Relaxed structures from a DFT study of Fe on Ga's site at the As core of the 30° Shockley partial in GaAs (F-43m)

They can include metastable forms and reference structures, such as a clean host or a free molecule. Learned potentials proposed many of the starting structures, and made any amorphous part.

The defect in the dipole's cell (As288FeGa287, charge +1, net moment 3.9 μB), relaxed in r2SCAN:
576
Lattice="21.4436 -19.6645 0.9696 20.3312 19.6645 -0.8532 0 0 16.0337" pbc="T T T"
As 12.494 9.407 -0.358
Ga 28.723 10.226 -0.292
As 17.195 6.133 -0.183
As 24.152 6.122 -0.154
Ga 19.514 6.939 -0.153
Ga 26.458 6.936 -0.207
As 19.486 9.392 -0.166
As 26.426 9.388 -0.214
Ga 14.828 10.214 -0.233
Ga 21.802 10.202 -0.162
As 14.854 12.676 -0.206
Ga 24.109 13.467 -0.158
As 21.913 2.851 -0.071
Ga 17.259 3.681 -0.117
Ga 24.219 3.669 -0.097
As 21.8 12.655 -0.127
Ga 17.185 13.486 -0.135
As 24.128 15.916 -0.082
Ga 22.025 0.397 0.046
As 17.251 15.944 -0.047
Ga 19.581 16.775 -0.023
As 12.953 -0.448 0.125
Ga 15.202 0.417 0.051
Ga 26.862 -2.86 0.24
Ga 12.977 -2.906 0.275
As 29.295 -6.94 0.406
As 31.642 -3.587 0.397
Ga 10.723 -6.286 0.466
Ga 31.623 -6.07 0.498
As 10.744 -3.873 0.464
As 8.39 -7.004 0.586
Ga 6.091 -2.927 0.672
Ga 33.998 -2.81 0.861
As 6.208 -0.494 0.897
Ga 3.965 0.411 1.002
As 41.224 -0.426 1.106
Ga 38.935 0.414 1.166
As 4.243 2.86 1.223
As 34.164 -0.367 1.287
Ga 6.616 3.619 1.329
As 6.655 6.103 1.4
Ga 34.491 3.749 1.507
As 34.529 6.191 1.538
Ga 8.989 6.924 1.568
Ga 11.329 10.253 1.621
As 9.499 -0.549 1.679
As 11.425 2.82 1.697
As 32.192 2.993 1.678
As 13.691 6.134 1.724
Ga 29.909 6.998 1.672
As 29.891 9.438 1.69
Ga 13.74 3.677 1.8
As 27.623 6.135 1.789
Ga 16.017 6.946 1.806
As 16.001 9.403 1.785
As 22.961 9.389 1.839
Ga 18.325 10.212 1.836
Ga 25.27 10.202 1.799
As 25.263 12.653 1.829
As 18.432 2.858 1.911
As 25.383 2.854 1.911
Ga 20.745 3.67 1.921
Ga 27.681 3.678 1.851
As 20.68 6.123 1.861
Ga 22.992 6.935 1.851
As 18.338 12.67 1.872
Ga 20.657 13.485 1.888
As 23.219 -0.421 2.049
As 30.044 -0.41 1.955
Ga 11.716 0.394 2.048
Ga 25.52 0.401 2.011
As 20.707 15.942 1.974
Ga 23.022 16.773 1.953
As 16.27 -0.412 2.108
Ga 18.57 0.408 2.068
As 18.735 -16.788 2.213
Ga 21.049 -15.959 2.182
As 21.043 -3.685 2.19
Ga 16.403 -2.866 2.212
Ga 23.357 -2.873 2.194
As 21.112 -13.504 2.258
Ga 16.501 -12.667 2.315
Ga 23.435 -12.689 2.272
As 16.504 -10.217 2.335
As 23.455 -10.231 2.297
Ga 18.814 -9.405 2.293
Ga 25.781 -9.42 2.341
As 18.79 -6.951 2.273
As 25.771 -6.961 2.311
Ga 14.153 -6.151 2.345
Ga 21.103 -6.139 2.26
As 14.109 -3.697 2.295
As 28.053 -3.681 2.287
Ga 30.373 -2.823 2.324
Ga 28.095 -6.138 2.382
Ga 9.524 -2.942 2.376
Ga 32.17 0.653 2.382
As 30.452 -10.262 2.49
Ga 11.875 -9.434 2.463
As 11.858 -6.99 2.486
As 32.793 -6.935 2.538
Ga 7.232 -6.192 2.605
As 7.238 -3.749 2.649
Fe 7.528 0.428 2.744
Ga 35.134 -6.151 2.757
As 35.19 -3.691 2.845
Ga 37.544 -2.89 2.935
As 2.833 -0.428 2.987
Ga 0.552 0.421 3.039
As 37.79 -0.436 3.152
Ga 35.506 0.367 3.253
As 7.845 2.774 3.353
As 35.619 2.856 3.464
Ga 10.175 3.607 3.631
As 10.178 6.088 3.604
Ga 33.38 6.993 3.561
Ga 31.086 3.847 3.691
As 31.052 6.262 3.679
Ga 12.501 6.941 3.704
As 12.499 9.414 3.653
Ga 28.736 10.228 3.713
As 14.925 2.858 3.847
As 28.843 2.86 3.843
As 17.19 6.127 3.826
Ga 26.465 6.948 3.799
As 19.489 9.395 3.842
As 26.432 9.4 3.793
Ga 14.829 10.224 3.777
Ga 21.807 10.21 3.846
As 14.847 12.687 3.806
Ga 24.129 13.49 3.848
As 21.918 2.853 3.934
Ga 17.251 3.671 3.896
Ga 24.221 3.67 3.91
As 24.16 6.125 3.853
Ga 19.511 6.938 3.857
As 21.816 12.669 3.88
Ga 17.178 13.489 3.879
As 24.182 15.952 3.925
Ga 22.06 0.401 4.043
Ga 28.915 0.378 3.981
As 17.233 15.947 3.974
Ga 19.56 16.776 3.991
As 19.764 -0.417 4.062
As 26.628 -0.423 4.058
Ga 15.039 0.412 4.076
As 22.192 -16.784 4.181
Ga 17.58 -15.962 4.233
Ga 24.528 -15.964 4.195
As 17.575 -3.688 4.212
As 24.532 -3.694 4.222
Ga 19.877 -2.87 4.184
As 12.71 -0.429 4.171
As 17.643 -13.504 4.303
As 24.593 -13.505 4.278
Ga 19.955 -12.683 4.269
Ga 26.927 -12.694 4.343
As 19.969 -10.226 4.295
Ga 15.35 -9.409 4.35
Ga 22.287 -9.413 4.295
As 15.326 -6.96 4.334
As 22.268 -6.957 4.274
Ga 17.631 -6.14 4.278
Ga 24.59 -6.149 4.299
Ga 12.926 -2.875 4.285
Ga 26.851 -2.869 4.256
As 13.05 -10.236 4.434
As 26.956 -10.229 4.359
As 29.3 -6.935 4.413
As 31.66 -3.584 4.402
Ga 29.289 -9.409 4.466
Ga 10.664 -6.121 4.47
Ga 31.63 -6.068 4.504
As 10.617 -3.638 4.464
As 8.381 -6.987 4.593
Ga 6.158 -2.856 4.691
As 6.397 -0.379 4.772
Ga 34.039 -2.846 4.855
Ga 32.254 0.648 4.866
Ga 4.08 0.416 4.965
As 41.154 -0.423 5.133
Ga 38.866 0.416 5.209
As 4.26 2.877 5.22
As 34.379 -0.432 5.282
Ga 6.616 3.693 5.284
As 6.653 6.151 5.386
Ga 34.512 3.754 5.485
As 34.538 6.194 5.545
As 32.23 2.974 5.641
Ga 8.995 6.936 5.567
Ga 11.331 10.259 5.629
As 11.394 2.798 5.723
As 13.682 6.119 5.738
Ga 29.904 7.007 5.709
As 29.89 9.445 5.708
Ga 13.728 3.656 5.822
Ga 27.673 3.682 5.83
As 27.618 6.139 5.797
Ga 16.011 6.938 5.815
As 15.998 9.398 5.791
As 22.96 9.389 5.846
Ga 18.324 10.208 5.843
Ga 25.269 10.2 5.808
As 25.256 12.652 5.841
As 18.438 2.858 5.916
As 25.377 2.854 5.92
Ga 20.749 3.67 5.928
As 20.682 6.123 5.867
Ga 22.994 6.935 5.856
As 18.342 12.666 5.876
Ga 20.661 13.487 5.891
Ga 23.029 16.783 5.945
As 30.243 -0.353 5.951
Ga 18.587 0.407 6.038
Ga 25.484 0.4 6.049
As 20.715 15.944 5.972
As 16.293 -0.418 6.05
As 23.193 -0.424 6.075
As 18.719 -16.785 6.226
Ga 21.036 -15.954 6.191
As 21.04 -3.687 6.204
Ga 16.404 -2.87 6.202
Ga 23.352 -2.876 6.206
As 21.107 -13.499 6.268
Ga 16.507 -12.664 6.32
Ga 23.429 -12.68 6.278
As 16.506 -10.215 6.347
As 23.455 -10.223 6.304
Ga 18.815 -9.404 6.304
As 18.789 -6.951 6.287
As 25.779 -6.951 6.319
Ga 14.158 -6.157 6.338
Ga 21.102 -6.141 6.271
As 14.111 -3.704 6.269
As 28.077 -3.661 6.292
Ga 30.402 -2.786 6.322
Ga 11.615 0.391 6.251
Ga 11.875 -9.436 6.434
Ga 25.782 -9.411 6.35
As 11.859 -6.992 6.42
Ga 28.107 -6.123 6.389
As 30.454 -10.253 6.497
As 32.79 -6.93 6.549
Ga 7.221 -6.193 6.614
Ga 9.52 -2.992 6.598
As 7.217 -3.746 6.686
Ga 35.129 -6.147 6.777
As 35.175 -3.687 6.881
As 2.856 -0.415 6.932
Ga 7.322 0.442 6.927
Ga 37.524 -2.877 6.957
Ga 0.573 0.425 7.004
As 9.5 -0.601 7.231
As 37.706 -0.417 7.208
Ga 35.409 0.444 7.342
As 7.76 2.853 7.313
As 35.601 2.903 7.485
Ga 10.151 3.606 7.64
As 10.158 6.085 7.613
Ga 33.374 6.996 7.566
Ga 31.088 3.728 7.677
As 31.072 6.18 7.676
Ga 12.49 6.936 7.712
As 12.495 9.41 7.66
Ga 28.721 10.231 7.72
As 28.816 2.883 7.841
As 17.197 6.134 7.834
Ga 26.458 6.937 7.809
As 26.426 9.39 7.802
Ga 14.829 10.216 7.784
As 14.855 12.677 7.812
Ga 29.001 0.438 7.915
As 14.951 2.855 7.855
As 21.914 2.85 7.945
Ga 17.263 3.682 7.901
Ga 24.219 3.669 7.919
As 24.152 6.122 7.863
Ga 19.516 6.941 7.865
As 19.489 9.396 7.851
Ga 21.805 10.207 7.855
As 21.804 12.663 7.89
Ga 17.185 13.487 7.882
Ga 24.114 13.48 7.859
As 24.136 15.934 7.935
As 26.7 -0.411 8.035
As 17.25 15.945 7.97
Ga 19.579 16.778 7.994
As 12.961 -0.453 8.139
As 19.722 -0.416 8.078
Ga 15.208 0.415 8.062
Ga 22.025 0.397 8.062
As 22.195 -16.78 8.179
Ga 17.58 -15.956 8.249
Ga 24.527 -15.951 8.19
As 17.558 -3.684 8.221
As 24.542 -3.686 8.228
Ga 19.865 -2.868 8.193
As 17.642 -13.499 8.315
As 24.592 -13.497 8.281
Ga 19.954 -12.681 8.28
As 19.972 -10.225 8.305
Ga 22.29 -9.411 8.305
As 15.312 -6.957 8.344
As 22.274 -6.955 8.282
Ga 17.62 -6.139 8.287
Ga 24.595 -6.143 8.307
Ga 12.983 -2.914 8.29
Ga 26.862 -2.86 8.257
Ga 26.926 -12.691 8.352
As 13.029 -10.218 8.439
As 26.955 -10.227 8.368
Ga 15.339 -9.41 8.358
As 29.296 -6.935 8.423
As 31.643 -3.585 8.415
Ga 29.288 -9.409 8.475
Ga 10.727 -6.298 8.472
Ga 31.624 -6.067 8.515
As 10.751 -3.889 8.468
As 8.387 -6.996 8.594
Ga 6.097 -2.892 8.719
Ga 33.999 -2.808 8.879
As 6.135 -0.421 8.875
Ga 3.899 0.445 8.995
As 41.217 -0.422 9.125
Ga 38.93 0.414 9.186
As 4.22 2.887 9.232
As 34.168 -0.367 9.306
Ga 6.584 3.687 9.304
As 6.64 6.145 9.402
Ga 34.491 3.75 9.524
As 34.528 6.193 9.555
Ga 8.986 6.931 9.582
Ga 11.329 10.255 9.638
As 11.429 2.813 9.704
As 32.193 2.993 9.695
As 13.69 6.132 9.741
Ga 29.909 6.997 9.685
As 29.891 9.436 9.7
As 9.575 -0.616 9.763
Ga 13.744 3.676 9.817
As 27.623 6.134 9.805
Ga 16.017 6.946 9.823
As 16 9.403 9.802
Ga 25.27 10.201 9.815
As 25.262 12.653 9.844
As 18.434 2.857 9.928
As 25.383 2.854 9.928
Ga 20.746 3.67 9.938
Ga 27.681 3.677 9.867
As 20.68 6.123 9.878
Ga 22.992 6.935 9.868
As 22.961 9.389 9.855
Ga 18.325 10.212 9.852
As 18.338 12.67 9.889
Ga 20.658 13.486 9.905
As 30.045 -0.409 9.973
Ga 25.519 0.4 10.027
As 20.708 15.943 9.99
Ga 23.024 16.774 9.969
As 16.277 -0.415 10.121
As 23.218 -0.422 10.065
Ga 11.761 0.397 10.075
Ga 18.575 0.407 10.082
As 18.731 -16.787 10.231
Ga 21.044 -15.955 10.197
As 21.042 -3.686 10.207
Ga 16.408 -2.868 10.226
Ga 23.356 -2.875 10.211
As 21.11 -13.501 10.276
Ga 16.501 -12.667 10.332
Ga 23.431 -12.684 10.289
As 23.453 -10.227 10.315
Ga 18.814 -9.405 10.311
As 18.79 -6.952 10.29
As 25.77 -6.958 10.33
Ga 21.103 -6.141 10.277
As 14.115 -3.704 10.309
As 28.053 -3.68 10.305
Ga 30.373 -2.822 10.341
As 16.504 -10.217 10.352
Ga 25.779 -9.415 10.361
Ga 14.156 -6.157 10.36
Ga 28.096 -6.136 10.401
Ga 9.553 -3.006 10.401
Ga 32.171 0.653 10.4
As 30.451 -10.257 10.507
Ga 11.877 -9.441 10.475
As 11.862 -6.999 10.495
As 32.793 -6.933 10.555
Ga 7.233 -6.199 10.618
As 7.248 -3.755 10.667
Ga 35.134 -6.15 10.774
Ga 7.492 0.416 10.763
As 35.19 -3.691 10.863
Ga 37.545 -2.889 10.953
As 2.827 -0.426 11.001
Ga 0.547 0.422 11.06
As 37.794 -0.436 11.175
Ga 35.509 0.368 11.275
As 7.8 2.825 11.295
As 35.619 2.857 11.482
Ga 10.175 3.587 11.634
As 10.166 6.073 11.617
Ga 33.38 6.994 11.579
Ga 31.086 3.848 11.707
As 31.051 6.263 11.695
Ga 12.493 6.932 11.72
As 12.495 9.407 11.669
Ga 28.737 10.219 11.726
As 17.19 6.126 11.843
Ga 26.465 6.946 11.814
As 26.432 9.397 11.808
Ga 14.826 10.22 11.794
As 14.846 12.684 11.823
As 14.928 2.855 11.863
As 28.843 2.86 11.86
Ga 17.253 3.671 11.912
Ga 24.221 3.668 11.926
As 24.159 6.123 11.869
Ga 19.511 6.937 11.874
As 19.489 9.394 11.858
Ga 21.806 10.208 11.863
As 21.815 12.666 11.896
Ga 17.177 13.488 11.896
Ga 24.129 13.483 11.866
As 24.18 15.941 11.938
Ga 28.915 0.379 11.997
As 21.918 2.852 11.952
As 17.234 15.946 11.991
Ga 19.562 16.775 12.008
As 19.763 -0.418 12.079
As 26.628 -0.423 12.075
Ga 15.06 0.41 12.094
Ga 22.059 0.4 12.06
As 22.186 -16.782 12.197
Ga 24.517 -15.953 12.213
As 17.575 -3.688 12.23
As 24.532 -3.695 12.24
Ga 19.878 -2.87 12.201
As 12.741 -0.437 12.189
Ga 17.581 -15.962 12.251
As 17.643 -13.503 12.322
As 24.589 -13.499 12.298
Ga 19.955 -12.684 12.289
As 19.969 -10.226 12.314
Ga 22.287 -9.414 12.316
As 22.268 -6.958 12.293
Ga 17.63 -6.141 12.295
Ga 24.59 -6.15 12.32
Ga 12.94 -2.886 12.301
Ga 26.85 -2.869 12.274
Ga 26.922 -12.689 12.367
As 26.955 -10.227 12.379
Ga 15.349 -9.409 12.367
As 15.325 -6.961 12.353
As 29.3 -6.934 12.431
As 31.66 -3.584 12.419
As 13.048 -10.235 12.453
Ga 29.288 -9.408 12.485
Ga 10.673 -6.147 12.486
Ga 31.63 -6.068 12.521
As 10.64 -3.674 12.485
As 8.386 -7 12.603
Ga 6.167 -2.905 12.72
As 6.404 -0.443 12.827
Ga 34.039 -2.846 12.873
Ga 32.253 0.65 12.884
Ga 4.089 0.413 12.962
As 41.166 -0.426 13.16
Ga 38.873 0.415 13.233
As 4.254 2.868 13.23
As 34.378 -0.432 13.301
Ga 6.606 3.665 13.305
As 6.653 6.128 13.399
Ga 34.511 3.755 13.503
As 34.536 6.195 13.564
Ga 8.991 6.926 13.585
Ga 11.328 10.255 13.646
As 11.389 2.791 13.733
As 32.229 2.975 13.658
Ga 29.904 7.006 13.726
As 29.889 9.443 13.726
Ga 13.723 3.653 13.833
Ga 27.672 3.683 13.847
As 13.678 6.116 13.753
As 27.618 6.139 13.814
Ga 16.009 6.936 13.831
As 15.997 9.396 13.807
Ga 25.268 10.194 13.824
As 18.438 2.857 13.934
As 25.377 2.854 13.938
Ga 20.749 3.669 13.944
As 20.681 6.122 13.884
Ga 22.993 6.932 13.872
As 22.959 9.384 13.863
Ga 18.323 10.207 13.859
As 25.256 12.642 13.858
As 18.341 12.665 13.893
Ga 20.661 13.484 13.908
As 30.242 -0.353 13.968
As 20.717 15.942 13.988
Ga 23.035 16.774 13.96
As 16.296 -0.418 14.075
As 23.192 -0.424 14.093
Ga 18.589 0.407 14.058
Ga 25.483 0.4 14.066
As 18.721 -16.786 14.245
Ga 21.039 -15.958 14.213
As 21.039 -3.687 14.222
Ga 16.407 -2.871 14.222
Ga 23.352 -2.875 14.224
Ga 11.629 0.383 14.248
As 21.108 -13.502 14.288
Ga 16.506 -12.664 14.339
Ga 23.431 -12.683 14.303
As 23.456 -10.226 14.325
Ga 18.814 -9.404 14.323
As 18.788 -6.951 14.305
As 25.78 -6.955 14.34
Ga 21.101 -6.141 14.29
As 14.114 -3.705 14.293
As 28.076 -3.662 14.309
Ga 30.402 -2.787 14.339
As 16.505 -10.214 14.366
Ga 25.785 -9.418 14.375
As 11.86 -6.993 14.449
Ga 14.158 -6.157 14.358
Ga 28.107 -6.125 14.407
As 30.453 -10.261 14.513
Ga 11.875 -9.436 14.457
As 32.79 -6.933 14.566
Ga 7.23 -6.225 14.631
Ga 9.529 -3.016 14.601
As 7.232 -3.793 14.7
Ga 35.128 -6.149 14.794
As 35.175 -3.689 14.898
Ga 37.524 -2.879 14.974
As 2.901 -0.427 14.954
Ga 0.603 0.417 15.03
Ga 7.358 0.404 14.964
As 9.535 -0.627 15.184
As 37.706 -0.418 15.226
As 7.764 2.828 15.331
Ga 35.409 0.444 15.359
As 35.601 2.902 15.502
As 10.157 6.077 15.629
Ga 33.373 6.997 15.585
Ga 10.152 3.594 15.661
Ga 31.088 3.729 15.695
As 31.071 6.182 15.695
Ga 12.488 6.933 15.729
Ga 29 0.439 15.932
As 14.946 2.856 15.871
As 28.815 2.884 15.859
As 19.722 -0.415 16.098
As 26.7 -0.411 16.052
As 22.204 -16.787 16.199
Ga 24.539 -15.97 16.218
As 17.558 -3.683 16.241
As 24.542 -3.687 16.245
Ga 19.864 -2.868 16.211
Ga 17.581 -15.957 16.267
As 17.642 -13.5 16.332
As 24.599 -13.512 16.302
Ga 19.954 -12.682 16.299
As 19.972 -10.226 16.322
Ga 22.29 -9.411 16.324
As 22.274 -6.955 16.299
Ga 17.619 -6.137 16.306
Ga 24.596 -6.143 16.324
Ga 26.938 -12.721 16.378
As 26.96 -10.249 16.39
Ga 15.338 -9.408 16.377
As 15.311 -6.956 16.365
As 13.028 -10.217 16.461
Ga 29.288 -9.415 16.492
